Relaxed surfaces of BeB2N2 (Pnnm)

Miller indices refer to the conventional cell with roughly a = 4.2 Å, b = 5.8 Å, c = 2.6 Å. A slab's termination, or an adsorbate's site, needn't be the most stable one. Unless it was free, the lattice is the bulk crystal's, which may come from another functional.

A (120) slab (40 B, 20 Be and 40 N atoms), relaxed in r2SCAN with the first 38 atoms held:
100
Lattice="2.6163 0 0 0 20.8774 0 0 0 26.0448" pbc="T T F"
N 1.308 2.977 10.788
N 1.308 13.416 10.788
B 1.308 1.353 10.915
N 0 8.299 10.867
B 1.308 11.792 10.915
N 0 18.738 10.867
B 0 3.859 11.049
B 0 14.298 11.049
Be 1.308 6.223 11.76
Be 1.308 16.662 11.76
B 0 8.587 12.471
B 0 19.026 12.471
B 1.308 0.654 12.605
B 1.308 11.093 12.605
N 0 4.147 12.653
N 1.308 9.469 12.732
N 0 14.586 12.653
N 1.308 19.907 12.732
Be 0 2.638 13.022
Be 0 13.077 13.022
N 1.308 6.246 13.313
N 1.308 16.685 13.313
N 0 1.13 13.392
B 1.308 4.622 13.44
N 0 11.568 13.392
B 1.308 15.061 13.44
B 0 7.128 13.574
B 0 17.567 13.574
Be 1.308 9.492 14.285
Be 1.308 19.931 14.285
B 0 1.417 14.996
B 0 11.856 14.996
B 1.308 3.924 15.13
B 1.308 14.362 15.13
N 0 7.416 15.178
N 0 17.855 15.178
N 1.308 2.299 15.257
N 1.308 12.738 15.257
N 0 15.383 6.828
Be 1.308 19.66 6.795
B 1.308 14.744 7.083
Be 0 16.928 7.178
Be 0 6.175 7.338
N 1.308 2.924 7.54
N 0 18.489 7.576
B 0 2.156 7.665
B 1.308 4.592 7.668
N 0 7.852 7.667
N 1.308 13.357 7.75
B 1.308 8.538 7.857
B 0 12.554 7.882
N 1.308 20.566 8.21
B 0 0.583 8.478
N 1.308 9.937 8.528
B 1.308 18.912 8.468
N 0 4.724 8.621
B 0 10.96 8.578
Be 1.308 3.43 9.19
Be 1.308 14.189 9.372
Be 0 9.703 9.92
B 0 5.386 10.018
N 0 0.845 10.143
B 0 15.853 10.114
N 1.308 16.661 10.134
B 1.308 18.231 10.129
N 1.308 6.272 10.174
N 0 11.284 10.211
Be 0 20.17 10.188
B 1.308 7.683 10.439
B 1.308 18.471 15.605
N 0 14.87 15.833
N 0 4.431 15.902
Be 0 5.984 15.857
B 1.308 7.922 15.916
N 1.308 9.492 15.91
B 0 10.3 15.931
N 1.308 19.881 15.871
B 0 20.768 16.027
Be 0 16.451 16.125
Be 1.308 11.965 16.673
Be 1.308 1.847 16.855
N 0 0.552 17.424
B 0 15.194 17.467
N 1.308 16.216 17.517
B 0 4.694 17.567
B 1.308 7.241 17.577
N 1.308 5.588 17.835
B 0 13.6 18.163
B 1.308 17.616 18.187
N 1.308 12.796 18.295
B 1.308 0.684 18.377
B 0 3.12 18.38
N 0 18.302 18.378
N 1.308 2.353 18.505
N 0 7.665 18.469
Be 0 19.979 18.707
Be 0 9.226 18.866
B 1.308 11.41 18.961
N 0 10.771 19.217
Be 1.308 6.494 19.25

A (120) slab (20 B, 10 Be and 20 N atoms), relaxed in r2SCAN with the first 16 atoms held:
50
Lattice="2.6163 0 0 0 10.4387 0 0 0 25.3337" pbc="T T F"
Be 1.308 2.954 11.049
B 0 5.318 11.76
N 0 0.878 11.942
B 1.308 7.824 11.894
N 1.308 6.199 12.021
Be 0 9.808 12.311
N 1.308 2.977 12.602
B 1.308 1.353 12.729
N 0 8.299 12.681
B 0 3.859 12.863
Be 1.308 6.223 13.574
B 0 8.587 14.285
B 1.308 0.654 14.419
N 0 4.147 14.467
N 1.308 9.469 14.546
Be 0 2.638 14.836
N 0 4.415 6.379
B 1.308 5.104 6.416
Be 0 2.743 6.51
B 0 7.418 6.535
N 1.308 6.65 6.59
B 0 9.167 6.676
N 1.308 9.918 6.919
B 1.308 1.07 7.242
N 0 1.593 7.805
Be 1.308 9.396 8.63
Be 0 6.783 8.791
B 0 2.198 9.262
B 1.308 4.563 9.273
N 0 5.27 9.29
N 0 8.28 9.336
N 1.308 3.106 9.462
N 1.308 10.269 10.033
B 0 0.658 10.338
B 1.308 8.6 10.293
B 0 6.977 15.03
N 0 1.11 15.229
B 1.308 4.669 15.216
N 1.308 6.227 15.165
Be 1.308 9.299 16.176
B 0 0.699 16.765
Be 0 4.729 17.349
N 1.308 1.176 17.463
N 1.308 8.423 17.585
B 0 9.209 17.747
B 1.308 2.623 17.836
N 0 6.281 17.812
B 1.308 6.925 17.792
N 0 3.255 17.947
Be 1.308 10.428 18.619

A (130) slab (24 B, 12 Be and 24 N atoms), relaxed in r2SCAN with the first 24 atoms held:
60
Lattice="2.6163 0 0 0 13.9385 0 0 0 24.8684" pbc="T T F"
Be 1.308 4.048 10.543
B 1.308 8.991 10.492
Be 0 11.018 10.543
B 1.308 13.044 10.595
B 0 6.502 10.814
N 1.308 7.416 10.911
N 0 9.601 11.18
N 0 2.168 11.797
N 1.308 4.353 12.066
B 0 5.267 12.163
Be 0 0.752 12.434
Be 1.308 7.721 12.434
B 1.308 12.664 12.383
B 1.308 2.778 12.485
B 0 10.174 12.705
N 1.308 11.089 12.802
N 0 13.273 13.071
N 0 5.841 13.688
N 1.308 8.025 13.957
B 0 8.94 14.054
B 1.308 2.397 14.274
Be 0 4.424 14.325
Be 1.308 11.393 14.325
B 1.308 6.451 14.376
Be 0 3.554 6.646
B 0 11.236 6.803
N 1.308 10.529 6.864
B 0 12.93 6.873
B 1.308 9.075 7.093
N 1.308 13.682 7.081
N 0 8.378 7.191
B 1.308 1.221 7.323
N 0 1.918 7.472
Be 0 6.86 7.482
N 0 5.34 7.716
B 1.308 4.643 7.909
Be 1.308 13.274 8.832
B 0 2.684 8.984
N 1.308 3.576 9.01
N 0 12.431 9.786
N 1.308 0.584 10.076
B 0 1.454 10.194
B 0 0.04 14.629
N 1.308 0.908 14.748
N 0 3.01 15.075
N 0 9.887 15.26
N 1.308 11.928 15.897
Be 1.308 2.106 16.015
B 1.308 10.361 16.013
B 0 12.772 16.018
B 1.308 6.483 16.173
Be 0 9.01 16.743
N 0 7.289 16.8
N 0 13.815 17.235
N 1.308 5.187 17.27
B 1.308 0.476 17.499
B 0 4.472 17.512
N 1.308 2.019 17.765
B 0 2.788 17.854
Be 1.308 6.827 17.905
